Relaxed surfaces of GeZrO4 (I41/a)

Miller indices refer to the conventional cell with roughly a = 4.9 Å, c = 10.6 Å. A slab's termination, or an adsorbate's site, needn't be the most stable one. Unless it was free, the lattice is the bulk crystal's, which may come from another functional.

A (114) slab (10 Ge, 40 O and 10 Zr atoms), relaxed in PBEsol:
60
Lattice="6.8832 0 0 3.4416 8.6682 0 0 0 25.5082" pbc="T T F"
O 9.201 7.495 7.211
O 5.488 7.36 7.334
O 3.54 1.108 7.634
Ge 3.897 7.837 7.926
O 0.523 1.04 8.038
Zr 7.36 7.897 8.063
Ge 6.143 1.782 9.209
Zr 2.644 1.966 9.161
O 6.271 4.75 9.216
O 4.662 2.804 9.334
O 2.469 4.18 9.399
O 5.405 0.213 9.497
O 3.862 6.913 9.52
O 6.156 8.611 9.677
O 7.97 6.666 9.887
O 7.569 2.409 10.066
Zr 4.442 4.939 10.081
Ge 7.812 4.903 10.072
Zr 9.417 7.806 11.161
O 2.859 1.994 11.348
Ge 6 7.889 11.278
O 5.615 6.172 11.447
O 2.871 5.767 11.609
O 1.027 0.021 11.7
O 5.846 1.42 11.709
O 7.508 4.301 11.764
O 4.675 3.935 11.932
O 7.542 8.187 12.1
Ge 4.368 2.211 12.285
Zr 7.753 2.217 12.252
Ge 2.515 5.133 13.223
Zr 6.013 5.128 13.256
O 9.666 7.825 13.408
O 2.208 3.409 13.576
O 6.258 3.043 13.744
O 7.92 5.924 13.799
O 5.856 7.323 13.808
O 4.012 1.577 13.899
O 1.268 1.173 14.061
O 4.024 5.351 14.16
Ge 4.325 8.123 14.23
Zr 7.791 8.207 14.348
Zr 2.441 2.405 15.427
Ge 5.955 2.441 15.437
O 6.197 4.935 15.442
O 5.797 0.678 15.621
O 4.169 7.401 15.831
O 3.022 0.431 15.988
O 8.362 7.131 16.011
O 4.414 3.164 16.11
O 2.221 4.541 16.175
O 7.496 2.595 16.292
Zr 4.239 5.378 16.347
Ge 7.624 5.562 16.299
Zr 9.848 8.115 17.445
O 6.36 6.304 17.47
Ge 6.428 8.176 17.582
O 3.343 6.236 17.874
O 4.837 8.652 18.174
O 8.007 8.517 18.298

A (111) slab (14 Ge, 56 O and 14 Zr atoms), relaxed in PBEsol:
84
Lattice="6.8832 0 0 -3.4416 11.0853 0 0 0 26.7816" pbc="T T F"
O 3.285 9.17 7.351
O -0.659 8.33 7.778
O 0.335 4.823 8.198
Zr 1.344 9.469 8.162
Ge -2.144 9.279 8.333
O 5.414 0.185 8.434
O 1.588 7.28 8.501
O 4.312 5.116 8.631
O -0.817 10.629 8.692
Zr -0.51 6.428 8.899
O 2.695 2.896 9.027
Ge 2.993 6.349 9.068
O 4.367 7.465 9.338
O 5.765 2.648 9.531
Ge 4.21 3.512 9.625
Zr 0.838 3.543 9.688
O -2.954 9.855 9.868
O 2.138 5.298 10.193
O 1.259 9.686 10.16
Ge 2.482 0.358 10.318
Zr 5.948 0.463 10.329
O 1.003 1.36 10.257
O -0.568 5.082 10.49
O -0.465 7.74 10.688
O 3.993 1.136 10.895
O 3.969 3.822 11.396
O 2.498 7.543 11.369
Zr -2.488 8.542 11.404
Ge 0.986 8.466 11.406
O -1.179 10.268 11.693
O 1.163 3.708 11.827
O 4.543 6.407 12.105
O 2.871 10.082 12.081
Ge -0.846 5.449 12.182
Zr 2.606 5.424 12.205
O 6.206 1.693 12.343
O 0.67 6.196 12.747
O 2.371 1.486 13.033
Ge 0.83 2.404 12.997
Zr 4.289 2.376 12.953
O 0.523 8.865 13.057
O -1.218 4.139 13.317
O -2.224 8.75 13.464
O 4.512 0.317 13.748
O 2.918 4.023 13.725
Zr -0.848 10.512 13.829
Ge 2.612 10.484 13.785
O 2.772 6.692 14.034
O 0.677 0.11 14.439
Ge 4.287 7.439 14.599
Zr 0.836 7.464 14.577
O 0.57 2.806 14.701
O -1.102 6.481 14.677
O 2.279 9.18 14.954
O 4.621 2.621 15.088
Zr -0.953 4.346 15.377
Ge 2.456 4.422 15.375
O 0.943 5.345 15.412
O -0.527 9.066 15.386
O 2.89 0.666 15.887
O 3.907 5.149 16.094
O 4.01 7.807 16.292
O 5.88 0.443 16.524
Zr 0.935 1.34 16.452
Ge 4.401 1.445 16.464
O 2.183 3.202 16.622
O 1.303 7.59 16.589
O -0.488 3.034 16.914
Zr 2.603 9.346 17.094
Ge -0.769 9.376 17.157
O -2.324 10.24 17.251
O -0.925 5.423 17.444
Ge 0.449 6.54 17.714
O 0.747 9.992 17.754
Zr 3.952 6.46 17.883
O 4.259 2.259 18.089
O -0.87 7.772 18.151
O 1.469 1.618 18.348
O 1.854 5.609 18.28
Ge 5.585 3.609 18.449
Zr 2.097 3.42 18.62
O 3.107 8.065 18.584
O 4.101 4.558 19.003
O 0.157 3.718 19.431

A (001) slab (4 Ge, 16 O and 4 Zr atoms), relaxed in PBEsol:
24
Lattice="4.8672 0 0 0 4.8672 0 0 0 24.648" pbc="T T F"
O 1.383 0.022 7.482
O 3.484 2.411 7.482
Ge 2.434 3.65 8.219
Zr 0 1.217 8.437
O 1.188 2.755 9.166
O 3.679 4.546 9.166
O 1.104 0.365 10.177
O 3.763 2.068 10.177
Ge 2.434 1.217 10.997
Zr 0 3.65 11.001
O 1.584 2.529 11.854
O 3.283 4.772 11.854
O 4.018 2.529 12.794
O 0.85 4.772 12.794
Zr 2.434 3.65 13.647
Ge 0 1.217 13.651
O 3.537 0.365 14.471
O 1.33 2.068 14.471
O 3.621 2.755 15.483
O 1.246 4.546 15.483
Zr 2.434 1.217 16.211
Ge 0 3.65 16.429
O 3.817 0.022 17.166
O 1.05 2.411 17.166

A (323) slab (18 Ge, 72 O and 18 Zr atoms), relaxed in PBEsol:
108
Lattice="9.3265 0 0 4.6435 10.6207 0 0 0 26.282" pbc="T T F"
O 2.468 2.264 7.505
O 5.928 0.529 7.588
O 8.74 1.914 7.595
O 9.775 7.077 7.769
O 8.153 10.308 7.917
Zr 9.924 9.014 7.965
O 5.934 8.301 8.215
Ge 7.366 1.229 8.368
Zr 4.147 1.938 8.436
O 4.367 4.003 8.473
O 7.168 6.056 8.634
Ge 6.609 9.811 8.586
O 6.307 2.668 8.827
Zr 10.289 2.675 8.769
O 11.669 8.979 8.809
O 10.984 4.739 9.012
Ge 6.871 4.356 9.12
O 0.969 0.513 9.154
O 8.633 4.119 9.264
O 4.029 6.659 9.356
Ge 3.361 5.043 9.473
Zr 9.363 6.168 9.527
O 9.198 8.427 9.727
O 2.823 2.382 9.95
O 7.75 0.674 10.026
Zr 5.887 7.175 10.018
O 4.728 0.499 10.256
Ge 11.987 8.346 10.422
O 6.872 9.35 10.414
O 5.919 4.993 10.464
O 11.07 6.831 10.72
O 4.361 8.793 10.691
O 9.795 2.265 10.899
Ge 8.607 9.622 10.87
O 7.85 6.862 11.12
Zr 0.415 0.078 11.171
O 3.45 4.749 11.257
Zr 6.379 1.093 11.516
O 9.621 4.944 11.633
O 11.111 9.466 11.603
Ge 2.961 2.303 11.701
O 7.161 3.043 11.661
O 4.716 2.481 11.957
Ge 8.894 3.37 11.954
O 2.283 0.685 12.062
O 5.454 6.73 12.198
Zr 5.48 4.473 12.362
O 8.329 0.767 12.553
Zr 11.371 5.621 12.618
O 8.706 9.362 12.581
O 2.127 3.367 12.842
Ge 7.999 6.702 12.884
O 12.286 7.527 13.001
O 5.427 9.422 12.975
O 7.273 5.1 13.307
O 9.74 6.994 13.281
O 5.929 0.534 13.44
Ge 4.701 7.819 13.398
O 9.054 3.134 13.729
O 3.994 5.16 13.701
Zr 10.655 8.9 13.664
Zr 7.22 10.049 13.92
O 7.246 7.792 14.084
O 5.773 3.216 14.22
Ge 8.489 0.531 14.328
O 3.34 1.42 14.325
O 0.895 0.858 14.621
Ge 5.095 1.598 14.581
O 12.406 9.578 14.649
O 10.915 5.055 14.679
Zr 1.677 2.808 14.766
O 9.25 9.773 15.025
Zr 7.642 3.823 15.111
O 4.85 7.659 15.162
O 7.588 1.636 15.383
Ge 4.093 4.899 15.412
O 8.339 5.729 15.591
O 10.957 7.69 15.562
O 6.781 9.529 15.818
O 5.828 5.172 15.868
Ge 10.04 6.175 15.86
O 3.328 3.402 16.026
O 5.233 1.519 16.332
O 9.633 3.227 16.256
Zr 6.813 7.346 16.264
O 3.502 6.094 16.555
Zr 12.663 8.354 16.755
Ge 9.339 9.479 16.809
O 8.671 7.863 16.926
O 13.394 10.403 17.018
O 7.088 3.388 17.128
Ge 5.829 10.166 17.162
O 11.042 9.782 17.27
O 1.749 1.233 17.455
Zr 7.094 1.226 17.513
O 10.357 5.543 17.473
O 5.532 8.466 17.648
Ge 6.091 4.711 17.696
Zr 3.91 1.963 17.846
O 8.332 10.519 17.809
Ge 10.017 2.672 17.914
O 6.766 6.221 18.067
Zr 2.776 5.507 18.316
O 4.547 4.214 18.365
O 12.251 7.445 18.513
O 8.643 1.987 18.687
O 2.128 3.372 18.694
O 5.588 1.637 18.777

A (132) slab (14 Ge, 56 O and 14 Zr atoms), relaxed in PBEsol:
84
Lattice="6.2932 0 0 1.2353 13.4244 0 0 0 25.3417" pbc="T T F"
O 0.933 8.122 7.463
O 3.677 5.887 7.554
O 1.209 12.895 7.698
O 3.156 0.797 7.807
Zr 5.365 7.193 7.776
Ge 1.557 0.222 8.151
O 4.49 3.209 8.214
O 3.794 8.467 8.178
O 6.273 5.554 8.325
Ge 2.165 8.131 8.714
O 0.723 1.647 8.823
Ge 3.585 4.645 8.752
Zr 4.832 1.437 8.907
Zr 7.169 11.464 9.224
O 3.095 12.198 9.191
O 5.485 10.395 9.288
O 2.015 4.119 9.503
O 5.878 7.642 9.673
O 1.819 9.66 9.749
O 5.701 12.912 9.841
O 2.098 6.835 9.984
O 4.395 5.335 10.215
Zr 6.661 5.624 10.232
Ge 5.228 9.095 10.442
O 3.744 2.367 10.506
Ge 4.182 12.402 10.627
Zr 1.613 2.425 10.651
O 5.941 1.287 11.037
O 6.28 3.67 11.105
O 1.464 11.835 11.135
O 3.764 8.456 11.209
O 2.254 0.406 11.412
O 3.983 10.93 11.58
Zr 3.526 6.387 11.746
O 6.272 9.568 11.825
Ge 4.816 2.88 11.855
O 5.693 6.664 11.918
Zr 2.165 9.791 11.882
O 1.773 5.3 12.111
Ge 7.186 13.254 12.073
O 5.603 12.641 12.606
O 2.045 2.671 12.654
O 4.248 4.387 12.688
O 1.925 7.842 12.736
O 4.52 1.758 13.231
Ge 6.636 7.229 13.269
O 0.6 0.395 13.423
Ge 1.477 4.178 13.487
Zr 5.364 10.692 13.46
O 1.257 10.915 13.516
Zr 2.767 0.672 13.596
O 3.546 9.553 13.762
O 4.04 6.653 13.93
O 3.765 12.027 14.132
O 6.307 3.389 14.236
O 6.065 8.648 14.206
O 6.645 5.772 14.305
Zr 4.681 4.633 14.691
Ge 3.346 8.081 14.715
O 2.549 4.691 14.835
Ge 2.3 11.388 14.9
Zr 5.925 1.434 15.11
O 1.898 1.724 15.127
O 4.196 0.223 15.358
O 1.827 7.571 15.501
O 5.71 10.823 15.593
O 1.651 12.841 15.669
O 4.278 2.939 15.839
Zr 6.653 9.018 16.117
O 2.043 10.088 16.054
O 4.433 8.285 16.151
Zr 1.461 5.622 16.435
O 5.57 5.412 16.519
Ge 2.709 2.414 16.59
Ge 5.363 12.352 16.627
O 6.314 1.505 17.017
O 1.803 3.849 17.128
Ge 4.736 6.837 17.191
O 3.735 12.015 17.163
O 3.137 6.261 17.535
O 6.32 7.588 17.644
Zr 2.163 13.29 17.565
O 2.616 1.171 17.788
O 6.596 12.361 17.879

A (100) slab (10 Ge, 40 O and 10 Zr atoms), relaxed in PBEsol with the first 20 atoms held:
60
Lattice="4.8672 0 0 0 10.5375 0 0 0 27.0014" pbc="T T F"
O 2.35 2.19 11.915
O 4.784 8.348 11.915
O 2.802 4.824 12.201
O 0.369 5.714 12.201
O 4.499 0.445 12.367
O 2.065 10.093 12.367
O 0.083 3.079 12.653
O 2.517 7.458 12.653
Zr 1.217 1.317 13.501
Ge 3.65 3.952 13.501
Ge 1.217 6.586 13.501
Zr 3.65 9.22 13.501
O 2.35 3.079 14.349
O 4.784 7.458 14.349
O 2.802 0.445 14.634
O 0.369 10.093 14.634
O 4.499 4.824 14.801
O 2.065 5.714 14.801
O 0.083 2.19 15.086
O 2.517 8.348 15.086
O 2.422 0.565 7.526
O 4.856 9.972 7.526
O 4.569 2.755 7.63
O 2.135 7.783 7.63
Zr 0.736 1.083 8.33
Zr 3.169 9.454 8.33
Ge 3.76 3.385 9.022
Ge 1.326 7.153 9.022
O 2.051 3.153 9.31
O 4.485 7.385 9.31
O 1.996 0.337 9.988
O 4.466 4.722 9.962
O 2.033 5.816 9.962
O 4.43 10.2 9.988
O 4.533 2.137 10.151
O 2.099 8.401 10.151
Ge 3.397 0.99 11.032
Ge 0.964 9.548 11.032
Zr 1.224 3.955 11.086
Zr 3.658 6.582 11.086
Zr 1.209 3.955 15.916
Zr 3.643 6.582 15.916
Ge 3.903 0.99 15.97
Ge 1.47 9.548 15.97
O 2.768 2.137 16.85
O 0.335 8.401 16.85
O 0.437 0.337 17.014
O 2.834 4.722 17.039
O 0.401 5.816 17.039
O 2.871 10.2 17.014
O 0.382 3.153 17.691
O 2.816 7.385 17.691
Ge 3.541 3.385 17.979
Ge 1.107 7.153 17.979
Zr 1.698 1.083 18.671
Zr 4.131 9.454 18.671
O 2.732 2.755 19.372
O 0.299 7.783 19.372
O 0.011 0.565 19.475
O 2.445 9.972 19.475

A (103) slab (8 Ge, 32 O and 8 Zr atoms), relaxed in PBEsol:
48
Lattice="4.8672 0 0 -2.4336 9.0034 0 0 0 26.1031" pbc="T T F"
O 3.064 2.074 7.548
O -0.279 8.207 7.451
O -0.537 5.585 7.918
Ge 3.159 0.45 8.104
O 0.537 2.708 8.434
Zr 3.723 3.831 8.537
Zr -1.194 7.179 8.952
O 2.085 8.722 9.011
O 2.314 5.538 9.201
O 2.178 0.483 9.765
Ge 1.207 2.013 9.857
O 2.539 3.141 10.187
O -0.142 4.292 10.417
O 0.322 6.997 10.431
Ge 1.213 5.442 10.551
O -0.086 1.676 11.022
O 2.79 7.47 11.194
Zr 1.251 8.887 11.26
Zr 3.631 3.42 12.02
O 2.066 4.921 12.036
O 2.517 1.579 12.194
Ge -1.24 6.945 12.68
O -0.397 5.383 12.797
O 0.087 8.125 12.89
O 4.781 0.261 13.213
O 0.397 3.004 13.307
Ge 1.24 1.442 13.423
O 2.35 6.808 13.909
O 2.801 3.465 14.067
Zr 1.236 4.967 14.083
Zr 1.182 8.503 14.843
O 2.077 0.916 14.909
O 0.086 6.711 15.082
Ge 3.654 2.945 15.552
O -0.322 1.389 15.672
O 0.142 4.094 15.686
O 2.328 5.246 15.916
Ge -1.207 6.373 16.246
O 2.689 7.904 16.339
O 2.553 2.848 16.902
O 0.349 8.668 17.092
Zr 1.194 1.208 17.151
Zr 1.144 4.556 17.566
O -0.537 5.679 17.669
Ge 1.708 7.936 17.999
O 0.537 2.802 18.185
O 1.804 6.313 18.555
O 0.279 0.179 18.652

A (112) slab (8 Ge, 32 O and 8 Zr atoms), relaxed in PBEsol:
48
Lattice="6.2932 0 0 0 6.8832 0 0 0 25.909" pbc="T T F"
O 4.526 6.619 7.516
O 4.567 2.415 7.937
O 2.374 4.185 7.911
O 1.951 1.11 8.188
Ge 2.91 2.621 8.493
Zr 2.96 6.074 8.545
Zr 5.799 0.901 8.558
O 0.611 5.877 8.571
Ge 6.156 4.443 9.17
O 0.348 2.785 9.379
O 4.467 4.729 9.523
O 4.198 0.565 9.841
O 2.773 2.878 10.352
O 0.414 0.649 10.725
O 2.555 5.709 10.704
O 0.136 4.584 11.114
Zr 1.036 2.526 11.445
Zr 4.051 4.298 11.523
Ge 1.064 6.1 11.523
Ge 4.126 0.873 11.569
O 5.042 2.396 11.747
O 2.526 1.161 12.317
O 4.646 6.211 12.307
O 2.279 4.008 12.64
O 0.897 6.316 13.269
O 0.65 2.281 13.592
O 4.823 4.114 13.603
O 4.427 1.046 14.162
Ge 5.343 2.568 14.341
Ge 2.112 4.225 14.387
Zr 5.418 6.027 14.386
Zr 2.14 0.915 14.464
O 3.039 5.74 14.795
O 2.762 2.793 15.184
O 0.62 4.616 15.205
O 0.403 0.563 15.557
O 5.271 2.876 16.068
O 5.002 5.595 16.386
O 2.828 0.657 16.53
Ge 3.313 5.882 16.739
O 2.565 4.448 17.338
Ge 0.266 0.82 17.416
Zr 3.67 2.54 17.351
Zr 0.215 4.251 17.364
O 1.225 2.332 17.721
O 4.902 1.027 17.972
O 0.802 6.14 17.998
O 4.943 3.706 18.393
